Relaxed crystal structures

Bi2AsS2 (C2/m), relaxed in optB86b-vdW:
{"group": "C2/m", "cell": {"a": 10.826, "b": 4.075, "c": 12.644, "beta": 113.13}, "sites": [["Bi", "4i", 0.0857, 0, 0.397], ["Bi", "4i", 0.2715, 0, 0.8316], ["As", "4i", 0.116, 0, 0.0075], ["S", "4i", 0.3329, 0, 0.4193], ["S", "4i", 0.4777, 0, 0.766]]}

Sb2AsS2 (C2/m), relaxed in optB86b-vdW:
{"group": "C2/m", "cell": {"a": 10.804, "b": 3.981, "c": 12.413, "beta": 114.52}, "sites": [["Sb", "4i", 0.0872, 0, 0.3982], ["Sb", "4i", 0.2764, 0, 0.8289], ["As", "4i", 0.1178, 0, 0.0096], ["S", "4i", 0.3258, 0, 0.4222], ["S", "4i", 0.4713, 0, 0.7661]]}

Sb2OS2 (P4/nmm), relaxed in optB86b-vdW:
{"group": "P4/nmm", "origin": 2, "cell": {"a": 3.861, "c": 13.512}, "sites": [["Sb", "2c", 0.25, 0.25, 0.0912], ["Sb", "2c", 0.25, 0.25, 0.6328], ["S", "2c", 0.25, 0.25, 0.3864], ["S", "2c", 0.25, 0.25, 0.8126], ["O", "2a", 0.75, 0.25, 0]]}

Sb2OS2 (P21/m), relaxed in optB86b-vdW:
{"group": "P2_1/m", "cell": {"a": 4.002, "b": 3.824, "c": 13.57, "beta": 91.74}, "sites": [["Sb", "2e", 0.1796, 0.25, 0.4081], ["Sb", "2e", 0.219, 0.25, 0.8665], ["O", "2e", 0.7682, 0.25, 0.5008], ["S", "2e", 0.2135, 0.25, 0.1158], ["S", "2e", 0.2499, 0.25, 0.6877]]}

Tl2PbS2 (R-3m), relaxed in optB86b-vdW:
{"group": "R-3m", "cell": {"a": 4.235, "c": 27.75}, "sites": [["Pb", "3a", 0, 0, 0], ["S", "6c", 0, 0, 0.3944], ["Tl", "6c", 0, 0, 0.2139]]}

Tl2SrS2 (R-3m), relaxed in optB86b-vdW:
{"group": "R-3m", "cell": {"a": 4.238, "c": 28.233}, "sites": [["Sr", "3a", 0, 0, 0], ["S", "6c", 0, 0, 0.3936], ["Tl", "6c", 0, 0, 0.2143]]}

Tl2PbS2 (P-3m1), relaxed in optB86b-vdW:
{"group": "P-3m1", "cell": {"a": 4.175, "c": 9.628}, "sites": [["Pb", "1a", 0, 0, 0], ["S", "2d", "1/3", "2/3", 0.1792], ["Tl", "2d", "2/3", "1/3", 0.3532]]}

BaAg2S2 (P-3m1), relaxed in optB86b-vdW:
{"group": "P-3m1", "cell": {"a": 4.356, "c": 7.171}, "sites": [["Ba", "1a", 0, 0, 0], ["S", "2d", "1/3", "2/3", 0.255], ["Ag", "2d", "2/3", "1/3", 0.373]]}

NbS2Cl2 (C2/m), relaxed in optB86b-vdW:
{"group": "C2/m", "cell": {"a": 6.246, "b": 11.107, "c": 6.661, "beta": 110.98}, "sites": [["Nb", "4g", 0, 0.1296, 0], ["S", "4i", 0.3472, 0, 0.1409], ["S", "4i", 0.1521, 0, 0.3276], ["Cl", "8j", 0.2776, 0.2925, 0.2318]]}

NbS2Br2 (C2/m), relaxed in optB86b-vdW:
{"group": "C2/m", "cell": {"a": 6.577, "b": 11.363, "c": 6.915, "beta": 110.43}, "sites": [["Nb", "4g", 0, 0.126, 0], ["S", "4i", 0.3289, 0, 0.1338], ["S", "4i", 0.1434, 0, 0.3151], ["Br", "8j", 0.2709, 0.2964, 0.2374]]}
